Relaxed structures from a DFT study of CH3O adsorbed on Sc/Si-terminated ScSi(010) (axes c < a < b)

They can include metastable forms and reference structures, such as a clean host or a free molecule. Learned potentials proposed many of the starting structures, and made any amorphous part.

A slab (CH3OSc32Si32), relaxed in rev-vdW-DF2 with the first 32 atoms held:
69
Lattice="10.8048 0 0 -0.896 10.7675 0 0 0 25" pbc="T T F"
Sc 0.619 0.673 6
Sc 6.022 0.673 6
Sc 3.096 3.365 6
Sc 8.499 3.365 6
Sc 0.171 6.057 6
Sc 5.574 6.057 6
Sc 2.648 8.749 6
Sc 8.051 8.749 6
Si 3.321 0.673 6.562
Si 8.723 0.673 6.562
Si 0.395 3.365 6.562
Si 5.798 3.365 6.562
Si 2.873 6.057 6.562
Si 8.275 6.057 6.562
Si -0.053 8.749 6.562
Si 5.35 8.749 6.562
Si 4.559 2.019 8.182
Si 9.961 2.019 8.182
Si 1.634 4.711 8.182
Si 7.036 4.711 8.182
Si 4.111 7.403 8.182
Si 9.514 7.403 8.182
Si 1.186 10.095 8.182
Si 6.588 10.095 8.182
Sc 1.858 2.019 8.744
Sc 7.26 2.019 8.744
Sc 4.335 4.711 8.744
Sc 9.738 4.711 8.744
Sc 1.41 7.403 8.744
Sc 6.812 7.403 8.744
Sc 3.887 10.095 8.744
Sc 9.289 10.095 8.744
Sc 4.558 2.02 10.95
Sc 9.961 2.018 10.94
Sc 1.613 4.73 10.92
Sc 4.112 7.404 10.94
Sc 9.514 7.403 10.937
Sc 6.61 10.075 10.923
Sc 7.021 4.692 10.959
Sc 1.203 10.111 10.959
Si 1.848 2.022 11.487
Si 7.268 2.013 11.492
Si 4.331 4.721 11.487
Si 9.714 4.708 11.505
Si 1.411 7.426 11.505
Si 6.813 7.378 11.507
Si 3.894 10.087 11.492
Si 9.315 10.097 11.507
Si 6.101 0.6 13.048
Si 3.016 3.439 13.035
Si 0.674 0.689 13.187
Si 8.452 3.348 13.183
Si 5.562 6.001 13.187
Si 0.154 6.073 13.16
Si 8.07 8.731 13.161
Si 2.661 8.797 13.183
Sc 8.756 0.654 13.573
Sc 0.369 3.382 13.57
Sc 8.261 6.039 13.596
Sc 2.853 6.082 13.57
Sc 5.371 8.718 13.573
Sc -0.036 8.764 13.596
Sc 3.478 0.842 13.757
Sc 5.643 3.194 13.757
O 4.541 2.037 15.233
H 3.133 3.316 16.112
C 3.936 2.599 16.387
H 3.492 1.812 17.022
H 4.681 3.137 17.001

A slab (CH3OSc32Si32), relaxed in rev-vdW-DF2 with the first 32 atoms held:
69
Lattice="10.8048 0 0 -0.896 10.7675 0 0 0 25" pbc="T T F"
Sc 0.619 0.673 6
Sc 6.022 0.673 6
Sc 3.096 3.365 6
Sc 8.499 3.365 6
Sc 0.171 6.057 6
Sc 5.574 6.057 6
Sc 2.648 8.749 6
Sc 8.051 8.749 6
Si 3.321 0.673 6.562
Si 8.723 0.673 6.562
Si 0.395 3.365 6.562
Si 5.798 3.365 6.562
Si 2.873 6.057 6.562
Si 8.275 6.057 6.562
Si -0.053 8.749 6.562
Si 5.35 8.749 6.562
Si 4.559 2.019 8.182
Si 9.961 2.019 8.182
Si 1.634 4.711 8.182
Si 7.036 4.711 8.182
Si 4.111 7.403 8.182
Si 9.514 7.403 8.182
Si 1.186 10.095 8.182
Si 6.588 10.095 8.182
Sc 1.858 2.019 8.744
Sc 7.26 2.019 8.744
Sc 4.335 4.711 8.744
Sc 9.738 4.711 8.744
Sc 1.41 7.403 8.744
Sc 6.812 7.403 8.744
Sc 3.887 10.095 8.744
Sc 9.289 10.095 8.744
Sc 4.566 2.018 10.93
Sc 9.965 2.022 10.944
Sc 1.634 4.711 10.948
Sc 7.036 4.711 10.936
Sc 4.112 7.403 10.946
Sc 9.513 7.41 10.93
Sc 1.186 10.095 10.935
Sc 6.591 10.098 10.939
Si 1.861 2.02 11.489
Si 7.269 2.023 11.499
Si 4.337 4.716 11.509
Si 9.739 4.714 11.489
Si 1.415 7.405 11.509
Si 6.807 7.403 11.497
Si 3.887 10.09 11.497
Si 9.292 10.104 11.499
Si 3.12 3.334 13.098
Si 0.138 6.078 13.097
Si 0.623 0.693 13.164
Si 6.028 0.67 13.159
Si 8.518 3.371 13.164
Si 5.571 6.057 13.159
Si 2.649 8.746 13.159
Si 8.048 8.755 13.159
Sc 3.328 0.671 13.569
Sc 8.729 0.68 13.581
Sc 5.81 3.358 13.575
Sc 8.272 6.064 13.569
Sc 5.349 8.748 13.585
Sc -0.06 8.76 13.575
Sc 0.434 3.408 13.65
Sc 2.824 6.005 13.78
O 2.243 5.377 15.535
H 1.67 3.396 15.773
H 0.316 4.641 15.768
C 1.387 4.448 16.074
H 1.381 4.447 17.181

A slab (CH3OSc32Si32), relaxed in rev-vdW-DF2 with the first 32 atoms held:
69
Lattice="10.8048 0 0 -0.896 10.7675 0 0 0 25" pbc="T T F"
Sc 0.619 0.673 6
Sc 6.022 0.673 6
Sc 3.096 3.365 6
Sc 8.499 3.365 6
Sc 0.171 6.057 6
Sc 5.574 6.057 6
Sc 2.648 8.749 6
Sc 8.051 8.749 6
Si 3.321 0.673 6.562
Si 8.723 0.673 6.562
Si 0.395 3.365 6.562
Si 5.798 3.365 6.562
Si 2.873 6.057 6.562
Si 8.275 6.057 6.562
Si -0.053 8.749 6.562
Si 5.35 8.749 6.562
Si 4.559 2.019 8.182
Si 9.961 2.019 8.182
Si 1.634 4.711 8.182
Si 7.036 4.711 8.182
Si 4.111 7.403 8.182
Si 9.514 7.403 8.182
Si 1.186 10.095 8.182
Si 6.588 10.095 8.182
Sc 1.858 2.019 8.744
Sc 7.26 2.019 8.744
Sc 4.335 4.711 8.744
Sc 9.738 4.711 8.744
Sc 1.41 7.403 8.744
Sc 6.812 7.403 8.744
Sc 3.887 10.095 8.744
Sc 9.289 10.095 8.744
Sc 4.559 2.019 10.937
Sc 9.961 2.018 10.94
Sc 1.655 4.692 10.92
Sc 4.112 7.403 10.94
Sc 9.514 7.402 10.95
Sc 6.566 10.115 10.923
Sc 7.051 4.729 10.959
Sc 1.169 10.078 10.959
Si 1.857 1.996 11.505
Si 7.26 2.044 11.506
Si 4.358 4.713 11.505
Si 9.742 4.702 11.486
Si 1.42 7.399 11.486
Si 6.805 7.409 11.491
Si 3.862 10.092 11.506
Si 9.283 10.102 11.491
Si 0.252 5.983 13.035
Si 7.971 8.822 13.048
Si 0.607 0.625 13.183
Si 6.002 0.691 13.161
Si 3.114 3.349 13.159
Si 8.511 3.421 13.186
Si 5.62 6.074 13.183
Si 2.594 8.732 13.186
Sc 3.304 0.657 13.595
Sc 8.701 0.704 13.573
Sc 0.415 3.34 13.569
Sc 5.812 3.383 13.595
Sc 2.899 6.039 13.57
Sc 5.317 8.768 13.573
Sc 8.43 6.228 13.757
Sc -0.211 8.58 13.757
O 9.532 7.385 15.232
H 0.145 6.119 16.112
C 10.133 6.821 16.386
H 9.39 6.266 16.987
H -0.247 7.609 17.034

A slab (CH3OSc32Si32), relaxed in rev-vdW-DF2 with the first 32 atoms held:
69
Lattice="10.8048 0 0 -0.896 10.7675 0 0 0 25" pbc="T T F"
Sc 0.619 0.673 6
Sc 6.022 0.673 6
Sc 3.096 3.365 6
Sc 8.499 3.365 6
Sc 0.171 6.057 6
Sc 5.574 6.057 6
Sc 2.648 8.749 6
Sc 8.051 8.749 6
Si 3.321 0.673 6.562
Si 8.723 0.673 6.562
Si 0.395 3.365 6.562
Si 5.798 3.365 6.562
Si 2.873 6.057 6.562
Si 8.275 6.057 6.562
Si -0.053 8.749 6.562
Si 5.35 8.749 6.562
Si 4.559 2.019 8.182
Si 9.961 2.019 8.182
Si 1.634 4.711 8.182
Si 7.036 4.711 8.182
Si 4.111 7.403 8.182
Si 9.514 7.403 8.182
Si 1.186 10.095 8.182
Si 6.588 10.095 8.182
Sc 1.858 2.019 8.744
Sc 7.26 2.019 8.744
Sc 4.335 4.711 8.744
Sc 9.738 4.711 8.744
Sc 1.41 7.403 8.744
Sc 6.812 7.403 8.744
Sc 3.887 10.095 8.744
Sc 9.289 10.095 8.744
Sc 4.558 2.017 10.934
Sc 9.963 2.021 10.938
Sc 1.631 4.708 10.938
Sc 7.037 4.713 10.934
Sc 4.109 7.4 10.944
Sc 9.511 7.401 10.933
Sc 1.188 10.095 10.934
Sc 6.59 10.097 10.945
Si 1.858 2.018 11.496
Si 7.258 2.017 11.491
Si 4.337 4.713 11.492
Si 9.737 4.71 11.496
Si 1.412 7.404 11.491
Si 6.808 7.406 11.52
Si 3.891 10.091 11.521
Si 9.287 10.092 11.491
Si 6.019 0.689 13.138
Si 5.575 6.043 13.14
Si 2.634 8.748 13.14
Si 8.067 8.747 13.138
Si 0.615 0.672 13.157
Si 3.096 3.369 13.157
Si 8.498 3.36 13.157
Si 0.175 6.057 13.157
Sc 3.313 0.679 13.577
Sc 8.716 0.666 13.587
Sc 0.395 3.364 13.576
Sc 5.797 3.365 13.569
Sc 8.282 6.05 13.577
Sc 2.877 6.061 13.585
Sc -0.053 8.748 13.569
Sc 5.351 8.752 13.82
O 5.371 8.802 15.701
C 5.394 8.897 17.087
H 5.225 9.94 17.42
H 4.607 8.267 17.545
H 6.369 8.567 17.495

A slab (CH3OSc32Si32), relaxed in rev-vdW-DF2 with the first 32 atoms held:
69
Lattice="10.8048 0 0 -0.896 10.7675 0 0 0 25" pbc="T T F"
Sc 0.619 0.673 6
Sc 6.022 0.673 6
Sc 3.096 3.365 6
Sc 8.499 3.365 6
Sc 0.171 6.057 6
Sc 5.574 6.057 6
Sc 2.648 8.749 6
Sc 8.051 8.749 6
Si 3.321 0.673 6.562
Si 8.723 0.673 6.562
Si 0.395 3.365 6.562
Si 5.798 3.365 6.562
Si 2.873 6.057 6.562
Si 8.275 6.057 6.562
Si -0.053 8.749 6.562
Si 5.35 8.749 6.562
Si 4.559 2.019 8.182
Si 9.961 2.019 8.182
Si 1.634 4.711 8.182
Si 7.036 4.711 8.182
Si 4.111 7.403 8.182
Si 9.514 7.403 8.182
Si 1.186 10.095 8.182
Si 6.588 10.095 8.182
Sc 1.858 2.019 8.744
Sc 7.26 2.019 8.744
Sc 4.335 4.711 8.744
Sc 9.738 4.711 8.744
Sc 1.41 7.403 8.744
Sc 6.812 7.403 8.744
Sc 3.887 10.095 8.744
Sc 9.289 10.095 8.744
Sc 4.56 2.02 10.94
Sc 7.015 4.731 10.923
Sc 4.111 7.403 10.938
Sc 9.513 7.402 10.94
Sc 1.206 10.076 10.921
Sc 9.962 2.018 10.95
Sc 1.617 4.694 10.959
Sc 6.603 10.113 10.959
Si 1.868 2.016 11.487
Si 7.253 2.024 11.491
Si 4.31 4.709 11.507
Si 9.731 4.718 11.491
Si 1.409 7.379 11.505
Si 6.812 7.428 11.507
Si 3.91 10.097 11.505
Si 9.293 10.085 11.487
Si 0.7 0.599 13.034
Si 8.419 3.439 13.047
Si 6.069 0.69 13.183
Si 3.042 3.349 13.187
Si 0.159 6.008 13.183
Si 5.554 6.075 13.162
Si 2.666 8.732 13.16
Si 8.062 8.804 13.187
Sc 3.349 0.656 13.568
Sc 5.765 3.384 13.573
Sc 2.856 6.041 13.596
Sc 8.253 6.088 13.573
Sc -0.033 8.722 13.568
Sc 5.364 8.767 13.596
Sc 8.878 0.847 13.761
Sc 0.235 3.196 13.76
O 9.95 2.029 15.233
H 10.473 0.327 16.347
C 10.601 1.428 16.341
H 0.889 1.621 16.33
H 10.19 1.828 17.285
